Relaxed structures: P21/m Zn3Mo2O9(101) on P43212 ZnP2(001)

1 cell of Zn3Mo2O9(101) on 4 of ZnP2(001), with [010] along [110]; the film is strained by +3.8% and +0.4% in the plane and −2.3% along its normal. The learned potential PET-MAD placed the film on the substrate, for up to three pairs of terminations. DFT then relaxed up to 6 Å on each side of the interface, with the rest of the substrate held and the rest of the film rigid, and the same atoms of each slab alone.

The interface (20 Mo, 90 O, 64 P and 62 Zn atoms), relaxed in r2SCAN+rVV10:
236
Lattice="5.0366 5.0366 0 -10.0732 10.0732 0 0 0 51.2" pbc="T T F"
P -1.407 6.048 6.794
P 3.63 6.048 6.794
P -6.443 11.085 6.794
P -1.406 11.085 6.794
Zn -3.005 4.403 7.201
Zn 2.032 4.403 7.201
Zn -8.041 9.44 7.201
Zn -3.005 9.44 7.201
P -2.405 7.429 8.143
P 2.632 7.429 8.143
P -7.441 12.465 8.143
P -2.405 12.465 8.143
P 0.034 0.035 8.188
P -5.003 5.072 8.188
P 0.034 5.072 8.188
P -5.003 10.109 8.188
P 0.971 1.59 9.387
P -4.066 6.626 9.387
P 0.971 6.626 9.387
P -4.066 11.663 9.387
Zn -0.698 3.268 9.533
Zn -5.735 8.305 9.533
Zn -0.698 8.305 9.533
Zn -5.735 13.341 9.533
Zn -3.293 5.718 11.386
Zn 1.743 5.718 11.386
Zn -8.33 10.755 11.386
Zn -3.293 10.755 11.386
P -1.606 4.037 11.54
P 3.431 4.037 11.54
P -6.642 9.074 11.54
P -1.606 9.074 11.54
P -0.042 4.94 12.734
P -5.078 9.977 12.734
P -0.042 9.977 12.734
P -5.078 15.014 12.734
P -2.477 7.459 12.769
P 2.56 7.459 12.769
P -7.513 12.495 12.769
P -2.477 12.495 12.769
P -0.913 1.519 13.963
P -5.949 6.556 13.963
P -0.913 6.556 13.963
P -5.949 11.592 13.963
Zn 0.775 3.2 14.117
Zn -4.262 8.236 14.117
Zn 0.775 8.236 14.117
Zn -4.262 13.273 14.117
Zn -1.837 5.811 15.977
Zn 3.2 5.811 15.977
Zn -6.873 10.848 15.977
Zn -1.837 10.848 15.977
P -3.518 4.124 16.131
P 1.519 4.124 16.131
P -8.554 9.161 16.131
P -3.518 9.161 16.131
P 2.422 2.56 17.326
P -2.615 7.597 17.326
P 2.422 7.597 17.326
P -2.615 12.633 17.326
P -0.096 4.995 17.36
P 4.94 4.995 17.36
P -5.133 10.032 17.36
P -0.096 10.032 17.36
P -0.992 8.458 18.549
P -0.983 3.421 18.553
P -6.049 8.479 18.574
P -6.048 13.516 18.586
Zn 0.683 1.735 18.72
Zn -4.358 6.792 18.683
Zn 0.698 6.764 18.737
Zn -4.372 11.829 18.691
Zn -1.748 9.406 20.527
Zn -1.666 4.307 20.595
Zn 3.262 4.338 20.637
P -3.354 5.996 20.61
Zn -6.867 9.414 20.569
P -3.46 11.071 20.698
P 1.594 6.022 20.784
P -8.596 11.079 20.812
P -4.92 5.086 21.77
P -2.555 7.633 21.863
P -7.655 7.671 21.941
P -4.99 10.089 21.887
P -2.531 2.617 21.992
P 2.361 2.62 22.044
P 0.048 5.105 22.025
P -0.065 0.122 22.08
Zn -5.739 11.984 22.966
Zn -5.866 6.77 23.12
Zn -0.617 7.053 23.114
P -4.118 8.467 23.115
P 1.064 8.716 23.182
P -4.114 13.618 23.221
P 1.005 3.636 23.386
Zn -0.82 1.992 23.51
O -1.214 10.417 24.601
Zn -2.464 8.769 24.717
O -1.126 7.23 25.076
O -7.075 8.378 25.219
O -3.773 6.665 25.42
O -8.092 11.136 25.45
O -1.189 2.019 25.605
Mo -8.399 9.376 25.742
O -5.234 14.103 25.765
Mo -5.011 5.601 25.941
Zn -6.457 12.482 25.934
Zn 0.563 2.753 26.069
O -5.18 11.073 26.051
Zn 3.231 5.319 26.253
O -0.927 4.655 26.437
O 0.754 9.09 26.4
O 2.245 3.614 26.549
Mo -0.479 6.38 26.537
O -2.938 9.234 26.519
Zn -2.498 3.255 26.601
O 1.302 6.433 26.591
O -5.805 6.33 27.33
Mo -4.217 10.174 27.262
O -8.155 9.106 27.491
O -1.206 7.087 27.947
Zn -6.862 7.779 28.037
O 0.626 2.205 28.213
O -5.2 9.074 28.243
O 3.639 5.232 28.306
O -3.396 11.275 28.348
Zn 2.295 3.524 28.507
O -2.855 3.817 28.607
O -6.442 12.316 29.151
Mo -0.176 1.032 29.297
O -3.513 6.444 29.713
O -0.503 9.404 29.702
Mo -3.786 4.681 29.826
Zn -1.799 7.717 29.775
O 1.417 4.478 29.914
O -6.564 7.439 29.933
O -9.101 9.965 29.965
Zn -4.812 8.213 30.272
Zn -2.284 10.723 30.272
O -0.961 1.868 30.628
O -0.511 6.454 30.578
O -3.053 8.977 30.611
Mo -5.831 11.735 30.721
Zn -7.818 8.699 30.772
O -6.121 9.979 30.843
O -4.086 12.028 30.839
Mo 0.623 5.295 31.251
O -3.203 4.083 31.385
O -6.673 12.609 31.986
Zn -1.909 2.785 32.054
O -0.225 4.11 32.278
O 1.79 6.159 32.279
O -4.625 7.538 32.346
O -1.604 10.527 32.344
Zn -2.941 8.863 32.567
O -8.245 9.11 32.641
O -1.651 7.565 33.241
Mo -5.471 6.353 33.372
O 1.279 1.668 33.782
O 4.272 4.66 33.78
Mo -9.091 9.987 33.904
Zn -7.104 13.023 33.853
O -1.797 2.671 34.011
O -4.333 5.197 34.043
O -3.888 9.784 33.992
Zn -0.044 3.446 34.35
Zn 2.484 5.955 34.349
O 1.715 4.209 34.689
O -6.267 7.174 34.706
O -5.816 11.76 34.656
Zn -3.05 3.932 34.849
Mo -1.063 6.968 34.798
O -1.353 5.211 34.92
O 0.681 7.261 34.917
Mo -4.683 10.601 35.328
O -8.509 9.389 35.463
O -1.906 7.842 36.064
Zn -7.215 8.09 36.131
O 0.142 2.77 36.423
O 3.163 5.76 36.421
O -5.531 9.416 36.355
O -3.516 11.464 36.356
Zn 1.827 4.095 36.645
O -3.478 4.343 36.719
O -6.957 12.871 37.319
Mo -0.704 1.585 37.449
O -4.026 6.973 37.859
Zn -2.337 8.255 37.931
O -1.033 9.966 37.858
Mo -4.324 5.219 37.981
O 0.879 5.016 38.07
O -7.102 7.977 38.088
O -9.639 10.503 38.12
Zn -5.35 8.751 38.427
Zn -2.822 11.261 38.427
O -1.049 6.992 38.733
O -1.499 2.406 38.784
O -3.591 9.515 38.767
Zn -8.356 9.237 38.927
Mo -6.369 12.273 38.876
O -6.659 10.517 38.998
O -4.624 12.566 38.995
Mo 0.08 5.84 39.388
O -3.732 4.621 39.543
O 2.833 3.065 40.123
Zn -2.426 3.31 40.191
O -0.822 4.681 40.388
O 1.26 6.726 40.378
O -5.094 7.999 40.47
O -2.09 11.014 40.477
Zn -3.502 9.418 40.765
O -8.824 9.697 40.788
Mo -5.968 6.849 41.497
O -2.224 8.138 41.504
O 0.642 2.253 41.91
O 3.653 5.27 41.898
Mo 0.362 0.508 42.023
Zn 2.38 3.528 42.02
O -2.26 3.138 42.163
O -4.471 10.379 42.156
O -4.86 5.737 42.315
Zn -0.57 4.112 42.408
Zn 1.814 6.478 42.403
Zn -3.564 4.439 42.72
O -6.847 7.737 42.709
O 1.138 4.778 42.769
O -6.431 12.352 42.812
Mo -1.562 7.473 43.01
O -1.928 5.68 43.09
O 0.229 7.839 43.091
Mo -5.288 11.199 43.496
O -9.155 10.013 43.605
Zn -7.833 8.699 44.031
O -2.352 8.254 44.283
O -6.259 10.001 44.396
O -4.082 12.16 44.399

The strained slab of P21/m Zn3Mo2O9(101) alone (20 Mo, 90 O and 30 Zn atoms), relaxed in r2SCAN+rVV10:
140
Lattice="5.0366 5.0366 0 -10.0732 10.0732 0 0 0 33.6" pbc="T T F"
O -3.937 6.96 6.757
O -1.064 9.834 6.755
O -7.833 8.691 6.868
Zn -2.355 8.252 7.102
O -1.035 6.938 7.543
Mo -4.9 5.759 7.665
Mo -8.617 9.478 8.143
O -8.261 11.27 8.059
O -5.372 14.158 8.066
O -1.255 2.11 8.364
O -3.757 4.615 8.361
Zn -6.617 12.515 8.43
O -3.313 9.206 8.457
Zn 0.453 2.771 8.738
Zn 3.118 5.443 8.745
O -5.319 11.207 8.812
O 2.15 3.743 8.979
O -5.726 6.584 8.996
Zn -2.49 3.353 9.129
Mo -0.477 6.373 9.125
O -0.741 4.625 9.247
O 1.269 6.644 9.26
Mo -4.213 10.103 9.647
O -7.959 8.824 9.655
O -1.361 7.246 10.37
Zn -6.686 7.54 10.393
O -5.086 8.957 10.68
O -3.068 10.98 10.676
O 0.699 2.205 10.753
O 3.667 5.201 10.766
Zn 2.311 3.576 10.953
O -2.944 3.826 11.023
O -6.455 12.334 11.609
Mo -0.187 1.041 11.764
O -3.547 6.442 12.167
Zn -1.825 7.719 12.226
O -0.534 9.446 12.151
Mo -3.812 4.682 12.276
O 1.391 4.479 12.365
O -6.591 7.44 12.383
O -9.128 9.966 12.415
Zn -4.839 8.214 12.722
Zn -2.311 10.724 12.722
O -0.538 6.455 13.028
O -0.988 1.869 13.079
O -3.08 8.978 13.062
Zn -7.844 8.7 13.222
Mo -5.858 11.737 13.171
O -6.147 9.98 13.293
O -4.113 12.03 13.29
Mo 0.596 5.296 13.701
O -3.23 4.084 13.835
O -6.7 12.611 14.437
Zn -1.936 2.786 14.504
O -0.252 4.111 14.728
O 1.763 6.16 14.729
O -4.652 7.539 14.796
O -1.631 10.528 14.794
Zn -2.967 8.864 15.017
O -8.272 9.112 15.091
O -1.678 7.566 15.691
Mo -5.498 6.354 15.822
O 1.252 1.669 16.232
O 4.245 4.662 16.23
Zn 2.942 2.951 16.303
O -3.915 9.785 16.442
Mo -9.118 9.988 16.354
O -1.823 2.672 16.461
O -4.36 5.198 16.493
Zn -0.071 3.447 16.8
Zn 2.457 5.957 16.8
O 1.688 4.21 17.139
O -5.843 11.761 17.106
Mo -1.09 6.969 17.249
O -6.294 7.175 17.156
Zn -3.077 3.933 17.3
O -1.38 5.212 17.371
O 0.654 7.262 17.367
Mo -4.71 10.602 17.779
O -8.536 9.39 17.913
O -1.933 7.843 18.514
Zn -7.242 8.091 18.582
O -5.558 9.417 18.806
O -3.542 11.466 18.807
O 0.116 2.772 18.874
O 3.137 5.761 18.872
Zn 1.8 4.096 19.095
O -3.505 4.344 19.169
O -6.983 12.872 19.769
Mo -0.731 1.587 19.9
O -4.053 6.974 20.309
O -1.06 9.967 20.308
Mo -4.351 5.22 20.432
Zn -2.364 8.257 20.381
O 0.853 5.017 20.52
O -7.129 7.978 20.539
O 0.407 0.431 20.571
Zn -5.377 8.752 20.878
Zn -2.849 11.262 20.877
O -1.526 2.407 21.234
O -1.076 6.993 21.183
O -3.618 9.516 21.217
Mo -6.396 12.275 21.326
Zn -8.383 9.239 21.377
O -6.686 10.518 21.448
O -4.651 12.568 21.445
Mo 0.053 5.841 21.838
O -3.759 4.623 21.993
O 2.806 3.066 22.573
Zn -2.453 3.312 22.642
O -0.849 4.682 22.838
O 1.233 6.727 22.829
O -5.12 8 22.92
O -2.116 11.015 22.927
Zn -3.529 9.419 23.215
O -8.851 9.699 23.239
Mo -5.995 6.85 23.947
O -2.251 8.139 23.954
O 3.626 5.271 24.349
O 0.615 2.254 24.36
Mo 0.335 0.509 24.474
Zn 2.353 3.53 24.47
O -2.287 3.139 24.614
O -4.497 10.38 24.606
O -4.887 5.738 24.765
Zn -0.597 4.113 24.858
Zn 1.787 6.479 24.853
Zn -3.591 4.441 25.171
O 1.111 4.779 25.22
O -6.874 7.738 25.159
O -6.458 12.353 25.262
O -1.954 5.681 25.541
Mo -1.589 7.475 25.461
O 0.202 7.84 25.542
Mo -5.315 11.2 25.946
O -9.182 10.014 26.055
Zn -7.86 8.7 26.482
O -2.379 8.255 26.733
O -6.286 10.002 26.847
O -4.109 12.162 26.85
